Relaxed structures from a DFT study of SiI2N(C(CH3)(NCH3))(CH3) adsorbed on Co/Si-terminated CoSi2(110)

They can include metastable forms and reference structures, such as a clean host or a free molecule. Learned potentials proposed many of the starting structures, and made any amorphous part.

A slab (C4Co30H9I2N2Si61), relaxed in rev-vdW-DF2 with the first 54 atoms held:
108
Lattice="11.3475 0 0 -3.7825 10.6985 0 0 0 25" pbc="T T F"
Co 0 0 6
Si 6.935 0.446 6
Si 9.456 1.337 6
Co 5.043 1.783 6
Si 0.63 2.229 6
Si 3.152 3.12 6
Co -1.261 3.566 6
Si 5.674 4.012 6
Si 8.195 4.904 6
Co 3.783 5.349 6
Si -0.63 5.795 6
Si 1.891 6.687 6
Co -2.522 7.132 6
Si 4.413 7.578 6
Si 6.935 8.47 6
Co 2.522 8.915 6
Si -1.891 9.361 6
Si 0.63 10.253 6
Si 1.261 0.446 7.891
Co 8.195 0.892 7.891
Si 3.783 1.337 7.891
Si 6.304 2.229 7.891
Co 1.891 2.675 7.891
Si 8.826 3.12 7.891
Si 0 4.012 7.891
Co 6.935 4.458 7.891
Si 2.522 4.904 7.891
Si 5.043 5.795 7.891
Co 0.63 6.241 7.891
Si 7.565 6.687 7.891
Si -1.261 7.578 7.891
Co 5.674 8.024 7.891
Si 1.261 8.47 7.891
Si 3.782 9.361 7.891
Co -0.63 9.807 7.891
Si 6.304 10.253 7.891
Co 0 0 9.783
Si 6.935 0.446 9.783
Si 9.456 1.337 9.783
Co 5.043 1.783 9.783
Si 0.63 2.229 9.783
Si 3.152 3.12 9.783
Co -1.261 3.566 9.783
Si 5.674 4.012 9.783
Si 8.195 4.904 9.783
Co 3.783 5.349 9.783
Si -0.63 5.795 9.783
Si 1.891 6.687 9.783
Co -2.522 7.132 9.783
Si 4.413 7.578 9.783
Si 6.935 8.47 9.783
Co 2.522 8.915 9.783
Si -1.891 9.361 9.783
Si 0.63 10.253 9.783
Co 8.221 0.883 11.588
Si 5.033 5.842 11.644
Co 5.666 8.037 11.6
Co -0.625 9.812 11.608
Si 1.26 0.402 11.69
Si 3.851 1.295 11.747
Si 6.307 2.187 11.705
Si 8.818 3.098 11.669
Si 0.009 4.019 11.67
Si 2.515 4.914 11.655
Co 0.63 6.259 11.733
Si 7.547 6.703 11.682
Si -1.286 7.609 11.691
Si 1.269 8.513 11.67
Si 3.776 9.355 11.675
Si 6.318 10.245 11.693
Co 1.931 2.654 11.764
Co 6.892 4.425 11.759
Si 0.465 2.139 13.402
Si 7.094 0.402 13.505
Si 3.243 3.141 13.498
Co 10.057 3.557 13.509
Si 8.249 4.991 13.474
Co 3.799 5.376 13.542
Si -0.74 5.79 13.485
Si 2.015 6.777 13.456
Si 9.417 1.275 13.583
Si 5.599 4.039 13.582
Co 8.781 7.21 13.565
Si 4.444 7.633 13.586
Si 6.792 8.422 13.576
Co 2.519 8.965 13.556
Si -1.798 9.405 13.578
Si 0.552 10.19 13.573
Co 7.563 10.619 13.563
Co 5.125 1.651 13.722
N 5.752 2.985 15.118
C 4.609 2.241 15.535
N 3.277 2.974 15.477
H 7.737 3.56 15.518
Si 3.346 4.896 15.618
H 2.171 1.194 15.817
H 7.38 1.893 15.995
H 1.247 2.712 15.965
C 6.968 2.91 15.953
C 2.209 2.232 16.18
I 1 5.556 16.521
H 5.731 0.789 16.646
C 4.794 1.349 16.739
H 3.991 0.608 16.807
H 6.731 3.273 16.963
H 2.377 2.252 17.267
H 4.818 1.934 17.676
I 4.71 5.363 17.694

A slab (C4Co30H9I2N2Si61), relaxed in rev-vdW-DF2 with the first 54 atoms held:
108
Lattice="11.3475 0 0 -3.7825 10.6985 0 0 0 25" pbc="T T F"
Co 0 0 6
Si 6.935 0.446 6
Si 9.456 1.337 6
Co 5.043 1.783 6
Si 0.63 2.229 6
Si 3.152 3.12 6
Co -1.261 3.566 6
Si 5.674 4.012 6
Si 8.195 4.904 6
Co 3.783 5.349 6
Si -0.63 5.795 6
Si 1.891 6.687 6
Co -2.522 7.132 6
Si 4.413 7.578 6
Si 6.935 8.47 6
Co 2.522 8.915 6
Si -1.891 9.361 6
Si 0.63 10.253 6
Si 1.261 0.446 7.891
Co 8.195 0.892 7.891
Si 3.783 1.337 7.891
Si 6.304 2.229 7.891
Co 1.891 2.675 7.891
Si 8.826 3.12 7.891
Si 0 4.012 7.891
Co 6.935 4.458 7.891
Si 2.522 4.904 7.891
Si 5.043 5.795 7.891
Co 0.63 6.241 7.891
Si 7.565 6.687 7.891
Si -1.261 7.578 7.891
Co 5.674 8.024 7.891
Si 1.261 8.47 7.891
Si 3.782 9.361 7.891
Co -0.63 9.807 7.891
Si 6.304 10.253 7.891
Co 0 0 9.783
Si 6.935 0.446 9.783
Si 9.456 1.337 9.783
Co 5.043 1.783 9.783
Si 0.63 2.229 9.783
Si 3.152 3.12 9.783
Co -1.261 3.566 9.783
Si 5.674 4.012 9.783
Si 8.195 4.904 9.783
Co 3.783 5.349 9.783
Si -0.63 5.795 9.783
Si 1.891 6.687 9.783
Co -2.522 7.132 9.783
Si 4.413 7.578 9.783
Si 6.935 8.47 9.783
Co 2.522 8.915 9.783
Si -1.891 9.361 9.783
Si 0.63 10.253 9.783
Co 8.187 0.897 11.617
Co 6.918 4.455 11.598
Co 0.623 6.239 11.595
Co 5.698 8.023 11.611
Si 1.267 0.456 11.677
Si 3.781 1.349 11.694
Si 6.306 2.236 11.695
Co 1.897 2.705 11.667
Si 8.839 3.13 11.729
Si -0.043 4.004 11.713
Si 2.535 4.941 11.709
Si 5.037 5.808 11.711
Si 7.582 6.689 11.691
Si -1.275 7.577 11.694
Si 1.283 8.442 11.701
Si 3.805 9.354 11.69
Si 6.299 10.248 11.662
Co -0.645 9.798 11.804
Si 0.834 10.284 13.434
Co 11.315 0.004 13.488
Si 9.41 1.318 13.546
Si 0.559 2.216 13.458
Si 3.233 3.179 13.507
Si 8.081 4.883 13.517
Si -0.572 5.791 13.466
Si 7.014 0.432 13.6
Co 5.081 1.807 13.552
Si 5.709 4.072 13.597
Co 3.778 5.436 13.584
Si 1.799 6.647 13.567
Co 8.851 7.045 13.603
Si 4.603 7.63 13.613
Si 6.942 8.444 13.592
Co 2.601 8.839 13.561
Co 10.048 3.59 13.681
Si -1.984 9.275 13.787
N -1.386 9.666 15.556
H 2.58 1.109 15.689
Si -1.971 6.831 15.693
H 0.935 0.435 15.823
C 1.988 0.272 16.101
I 9.839 4.188 16.273
N -0.428 7.678 16.304
C -0.432 9.011 16.263
H 1.637 7.325 16.64
H 4.36 0.142 16.799
H 0.583 5.914 16.824
H 1.589 9.387 16.862
C 0.658 6.989 17.01
C 0.582 9.779 17.06
H 2.051 0.267 17.198
I 7.858 7.427 17.642
H 0.592 7.166 18.096
H 0.392 9.666 18.141

A slab (C4Co30H9I2N2Si61), relaxed in rev-vdW-DF2 with the first 54 atoms held:
108
Lattice="11.3475 0 0 -3.7825 10.6985 0 0 0 25" pbc="T T F"
Co 0 0 6
Si 6.935 0.446 6
Si 9.456 1.337 6
Co 5.043 1.783 6
Si 0.63 2.229 6
Si 3.152 3.12 6
Co -1.261 3.566 6
Si 5.674 4.012 6
Si 8.195 4.904 6
Co 3.783 5.349 6
Si -0.63 5.795 6
Si 1.891 6.687 6
Co -2.522 7.132 6
Si 4.413 7.578 6
Si 6.935 8.47 6
Co 2.522 8.915 6
Si -1.891 9.361 6
Si 0.63 10.253 6
Si 1.261 0.446 7.891
Co 8.195 0.892 7.891
Si 3.783 1.337 7.891
Si 6.304 2.229 7.891
Co 1.891 2.675 7.891
Si 8.826 3.12 7.891
Si 0 4.012 7.891
Co 6.935 4.458 7.891
Si 2.522 4.904 7.891
Si 5.043 5.795 7.891
Co 0.63 6.241 7.891
Si 7.565 6.687 7.891
Si -1.261 7.578 7.891
Co 5.674 8.024 7.891
Si 1.261 8.47 7.891
Si 3.782 9.361 7.891
Co -0.63 9.807 7.891
Si 6.304 10.253 7.891
Co 0 0 9.783
Si 6.935 0.446 9.783
Si 9.456 1.337 9.783
Co 5.043 1.783 9.783
Si 0.63 2.229 9.783
Si 3.152 3.12 9.783
Co -1.261 3.566 9.783
Si 5.674 4.012 9.783
Si 8.195 4.904 9.783
Co 3.783 5.349 9.783
Si -0.63 5.795 9.783
Si 1.891 6.687 9.783
Co -2.522 7.132 9.783
Si 4.413 7.578 9.783
Si 6.935 8.47 9.783
Co 2.522 8.915 9.783
Si -1.891 9.361 9.783
Si 0.63 10.253 9.783
Co 8.19 0.903 11.605
Co 6.935 4.455 11.579
Co 5.68 8.024 11.604
Si 1.239 0.444 11.684
Si 3.784 1.349 11.693
Si 6.299 2.235 11.703
Co 1.876 2.672 11.661
Si 8.84 3.114 11.675
Si -0.014 4.022 11.705
Si 2.549 4.877 11.689
Si 5.065 5.8 11.687
Si 7.583 6.699 11.715
Si 1.269 8.488 11.678
Si 3.813 9.376 11.665
Co -0.644 9.793 11.7
Si 6.302 10.26 11.68
Co 0.629 6.249 11.77
Si -1.293 7.55 11.756
Si 2.131 6.729 13.357
Si 0.753 10.314 13.446
Co 11.314 0.009 13.545
Si 0.562 2.227 13.516
Si 3.167 3.128 13.516
Si 8.127 4.847 13.458
Co 2.601 8.947 13.514
Si -2.003 9.331 13.5
Si 7.025 0.503 13.596
Si 9.406 1.338 13.555
Co 5.062 1.82 13.57
Co 10.04 3.608 13.609
Si 5.799 4.034 13.597
Co 3.869 5.326 13.552
Si 4.529 7.601 13.629
Si 6.865 8.473 13.557
Si -0.6 5.816 13.729
Co 8.769 7.073 13.674
H -0.347 8.225 15.317
N 0.281 6.231 15.427
Si 9.828 3.929 15.729
H 1.393 8.074 15.652
C 0.401 7.635 15.865
I 8.501 6.33 16.228
C 0.779 5.329 16.304
N 0.126 4.189 16.529
H 2.806 4.848 16.738
H 1.788 2.906 16.826
H 2.467 6.584 16.79
H 0.179 7.719 16.94
C 2.058 5.601 17.039
H 0.195 2.186 17.157
C 0.793 3.099 17.254
I 8.626 2.522 17.435
H 1.926 5.52 18.129
H 0.889 3.336 18.325

A slab (C4Co30H9I2N2Si61), relaxed in rev-vdW-DF2 with the first 54 atoms held:
108
Lattice="11.3475 0 0 -3.7825 10.6985 0 0 0 25" pbc="T T F"
Co 0 0 6
Si 6.935 0.446 6
Si 9.456 1.337 6
Co 5.043 1.783 6
Si 0.63 2.229 6
Si 3.152 3.12 6
Co -1.261 3.566 6
Si 5.674 4.012 6
Si 8.195 4.904 6
Co 3.783 5.349 6
Si -0.63 5.795 6
Si 1.891 6.687 6
Co -2.522 7.132 6
Si 4.413 7.578 6
Si 6.935 8.47 6
Co 2.522 8.915 6
Si -1.891 9.361 6
Si 0.63 10.253 6
Si 1.261 0.446 7.891
Co 8.195 0.892 7.891
Si 3.783 1.337 7.891
Si 6.304 2.229 7.891
Co 1.891 2.675 7.891
Si 8.826 3.12 7.891
Si 0 4.012 7.891
Co 6.935 4.458 7.891
Si 2.522 4.904 7.891
Si 5.043 5.795 7.891
Co 0.63 6.241 7.891
Si 7.565 6.687 7.891
Si -1.261 7.578 7.891
Co 5.674 8.024 7.891
Si 1.261 8.47 7.891
Si 3.782 9.361 7.891
Co -0.63 9.807 7.891
Si 6.304 10.253 7.891
Co 0 0 9.783
Si 6.935 0.446 9.783
Si 9.456 1.337 9.783
Co 5.043 1.783 9.783
Si 0.63 2.229 9.783
Si 3.152 3.12 9.783
Co -1.261 3.566 9.783
Si 5.674 4.012 9.783
Si 8.195 4.904 9.783
Co 3.783 5.349 9.783
Si -0.63 5.795 9.783
Si 1.891 6.687 9.783
Co -2.522 7.132 9.783
Si 4.413 7.578 9.783
Si 6.935 8.47 9.783
Co 2.522 8.915 9.783
Si -1.891 9.361 9.783
Si 0.63 10.253 9.783
Co 8.178 0.874 11.605
Co 1.917 2.674 11.6
Co -0.68 9.803 11.597
Si 1.247 0.465 11.689
Si 3.787 1.332 11.674
Si 6.289 2.183 11.667
Si 8.858 3.054 11.655
Si 0.029 3.992 11.666
Co 6.947 4.439 11.728
Si 2.544 4.868 11.663
Si 5.059 5.783 11.658
Si 7.56 6.674 11.674
Si -1.289 7.581 11.726
Si 1.235 8.51 11.692
Si 3.692 9.405 11.741
Si 6.301 10.312 11.672
Co 0.672 6.271 11.778
Co 5.641 8.05 11.763
Si 7.09 8.613 13.373
Co -1.198 3.442 13.536
Si 5.586 3.901 13.454
Si 8.326 4.802 13.467
Si -0.688 5.677 13.481
Si 4.297 7.612 13.47
Si 0.426 10.305 13.52
Co -0.01 0.108 13.557
Si 7 0.509 13.562
Si 9.336 1.28 13.579
Co 5.039 1.729 13.563
Si 0.816 2.284 13.588
Si 3.131 3.077 13.593
Co 3.802 5.342 13.58
Si 1.971 6.661 13.591
Co 8.784 7.113 13.585
Si -1.867 9.425 13.607
Co 2.379 9.072 13.706
N 1.781 7.726 15.115
N 4.245 7.855 15.439
C 2.887 8.53 15.518
Si 4.259 5.958 15.575
H -0.144 7 15.568
H 5.26 9.686 15.779
I 7.732 5.91 15.871
H 6.262 8.22 15.926
C 0.59 7.699 15.987
C 5.277 8.647 16.14
H 0.103 8.682 16.061
H 1.705 9.926 16.633
C 2.668 9.41 16.724
H 3.434 10.189 16.79
H 0.888 7.342 16.985
H 5.109 8.612 17.227
H 2.674 8.827 17.663
I 3.606 5.533 17.971

A slab (C4Co30H9I2N2Si61), relaxed in rev-vdW-DF2 with the first 54 atoms held:
108
Lattice="11.3475 0 0 -3.7825 10.6985 0 0 0 25" pbc="T T F"
Co 0 0 6
Si 6.935 0.446 6
Si 9.456 1.337 6
Co 5.043 1.783 6
Si 0.63 2.229 6
Si 3.152 3.12 6
Co -1.261 3.566 6
Si 5.674 4.012 6
Si 8.195 4.904 6
Co 3.783 5.349 6
Si -0.63 5.795 6
Si 1.891 6.687 6
Co -2.522 7.132 6
Si 4.413 7.578 6
Si 6.935 8.47 6
Co 2.522 8.915 6
Si -1.891 9.361 6
Si 0.63 10.253 6
Si 1.261 0.446 7.891
Co 8.195 0.892 7.891
Si 3.783 1.337 7.891
Si 6.304 2.229 7.891
Co 1.891 2.675 7.891
Si 8.826 3.12 7.891
Si 0 4.012 7.891
Co 6.935 4.458 7.891
Si 2.522 4.904 7.891
Si 5.043 5.795 7.891
Co 0.63 6.241 7.891
Si 7.565 6.687 7.891
Si -1.261 7.578 7.891
Co 5.674 8.024 7.891
Si 1.261 8.47 7.891
Si 3.782 9.361 7.891
Co -0.63 9.807 7.891
Si 6.304 10.253 7.891
Co 0 0 9.783
Si 6.935 0.446 9.783
Si 9.456 1.337 9.783
Co 5.043 1.783 9.783
Si 0.63 2.229 9.783
Si 3.152 3.12 9.783
Co -1.261 3.566 9.783
Si 5.674 4.012 9.783
Si 8.195 4.904 9.783
Co 3.783 5.349 9.783
Si -0.63 5.795 9.783
Si 1.891 6.687 9.783
Co -2.522 7.132 9.783
Si 4.413 7.578 9.783
Si 6.935 8.47 9.783
Co 2.522 8.915 9.783
Si -1.891 9.361 9.783
Si 0.63 10.253 9.783
Co 1.892 2.674 11.595
Co 0.612 6.246 11.596
Co -0.626 9.794 11.602
Si 1.27 0.445 11.672
Co 8.199 0.889 11.714
Si 3.762 1.323 11.676
Si 6.287 2.223 11.697
Si 8.842 3.108 11.667
Si -0.002 4.01 11.681
Si 2.49 4.899 11.671
Si 5.018 5.785 11.694
Si 7.599 6.692 11.726
Si -1.29 7.578 11.727
Co 5.674 8.011 11.695
Si 1.253 8.459 11.685
Si 3.76 9.354 11.688
Si 6.321 10.254 11.66
Co 6.964 4.476 11.83
Si 5.482 3.932 13.434
Si 4.263 7.541 13.438
Si 7.024 8.556 13.419
Co 0.049 0.011 13.539
Si 6.82 0.392 13.462
Si 9.592 1.359 13.462
Co 4.966 1.735 13.543
Co 3.687 5.322 13.537
Si -0.555 5.821 13.518
Si -1.806 9.386 13.547
Si 0.701 2.253 13.567
Si 3.031 3.073 13.611
Co -1.243 3.573 13.588
Si 8.322 4.907 13.603
Si 1.771 6.654 13.598
Co 2.46 8.893 13.563
Si 0.534 10.199 13.591
Co -2.508 7.173 13.687
H 5.978 6.119 14.949
N 8.063 5.927 15.201
Si 9.745 3.452 15.725
C 6.723 6.24 15.744
C 9.092 6.14 16.125
H 6.665 7.273 16.115
H -2.877 8.184 16.432
N -1.439 5.144 16.485
I 7.44 2.707 16.602
H 6.481 5.536 16.556
H 0.325 6.296 16.708
H -1.183 7.875 16.82
C -2.193 7.448 16.866
I -0.176 1.954 17.218
C -0.229 5.508 17.243
H 0.415 4.629 17.334
H -2.443 7.294 17.93
H -0.491 5.855 18.252
